Relaxed structures: R-3c Ga2O3(10-11) on Pnma SrCaGe(100)

2 cells of Ga2O3(10-11) on 1 of SrCaGe(100), with [1-210] along [010]; the film is strained by −1.3% and −3.0% in the plane and +1.8% along its normal. The learned potential PET-MAD placed the film on the substrate, for up to three pairs of terminations. DFT then relaxed up to 6 Å on each side of the interface, with the rest of the substrate held and the rest of the film rigid, and the same atoms of each slab alone.

The strained slab of R-3c Ga2O3(10-11) alone (36 Ga and 54 O atoms), relaxed in r2SCAN+rVV10:
90
Lattice="4.9227 0 0 0 9.1155 0 0 0 32" pbc="T T F"
O 4.131 4.094 6.72
O 1.67 8.652 6.72
Ga 0.731 3.546 7.453
Ga 3.193 8.104 7.453
O 1.993 2.221 7.571
O 4.455 6.779 7.571
Ga 0.972 0.664 7.961
Ga 3.434 5.222 7.961
O 4.081 0.434 8.264
O 1.62 4.991 8.264
O 4.85 2.792 9.041
O 2.389 7.35 9.041
Ga 3.164 2.013 9.162
Ga 0.702 6.57 9.162
O 1.749 0.681 9.731
O 4.211 5.239 9.731
Ga 0.69 3.905 10.313
Ga 3.151 8.463 10.313
O 2.431 3.214 10.523
O 4.892 7.772 10.523
O 3.925 1.046 10.993
O 1.463 5.603 10.993
Ga 0.713 0.356 11.353
Ga 3.175 4.914 11.353
O 4.636 3.58 11.875
O 2.175 8.138 11.875
Ga 3.166 2.25 12.262
Ga 0.704 6.808 12.262
O 1.448 1.533 12.651
O 3.91 6.091 12.651
O 2.41 3.953 13.085
O 4.871 8.51 13.085
Ga 0.69 3.248 13.469
Ga 3.152 7.806 13.469
O 4.126 1.925 13.913
O 1.665 6.482 13.913
Ga 0.689 0.601 14.358
Ga 3.151 5.158 14.358
O 4.871 4.453 14.743
O 2.409 9.011 14.743
O 1.447 2.314 15.175
O 3.908 6.872 15.175
Ga 3.167 1.611 15.56
Ga 0.705 6.169 15.56
O 4.654 0.286 16.003
O 2.192 4.844 16.003
Ga 0.706 3.521 16.448
Ga 3.167 8.078 16.448
O 3.91 2.815 16.834
O 1.448 7.373 16.834
O 2.41 0.677 17.267
O 4.871 5.235 17.267
Ga 3.152 4.531 17.651
Ga 0.69 9.088 17.651
O 1.665 3.207 18.096
O 4.126 7.765 18.096
Ga 3.151 1.883 18.54
Ga 0.689 6.441 18.54
O 4.871 1.178 18.925
O 2.409 5.735 18.925
O 3.908 3.596 19.357
O 1.447 8.154 19.357
Ga 0.705 2.893 19.742
Ga 3.167 7.451 19.742
O 2.171 1.555 20.132
O 4.633 6.113 20.132
Ga 0.713 0.225 20.651
Ga 3.174 4.783 20.651
O 1.463 4.095 21.014
O 3.925 8.653 21.014
O 4.894 1.922 21.486
O 2.433 6.48 21.486
Ga 3.151 1.235 21.696
Ga 0.689 5.793 21.696
O 4.213 4.456 22.279
O 1.752 9.014 22.279
Ga 0.702 3.125 22.849
Ga 3.163 7.683 22.849
O 2.39 2.349 22.964
O 4.851 6.907 22.964
O 4.077 0.139 23.754
O 1.616 4.696 23.754
Ga 3.43 4.46 24.045
Ga 0.968 9.017 24.045
O 4.451 2.907 24.437
O 1.99 7.465 24.437
Ga 3.187 1.586 24.559
Ga 0.726 6.144 24.559
O 1.663 1.033 25.288
O 4.125 5.591 25.288
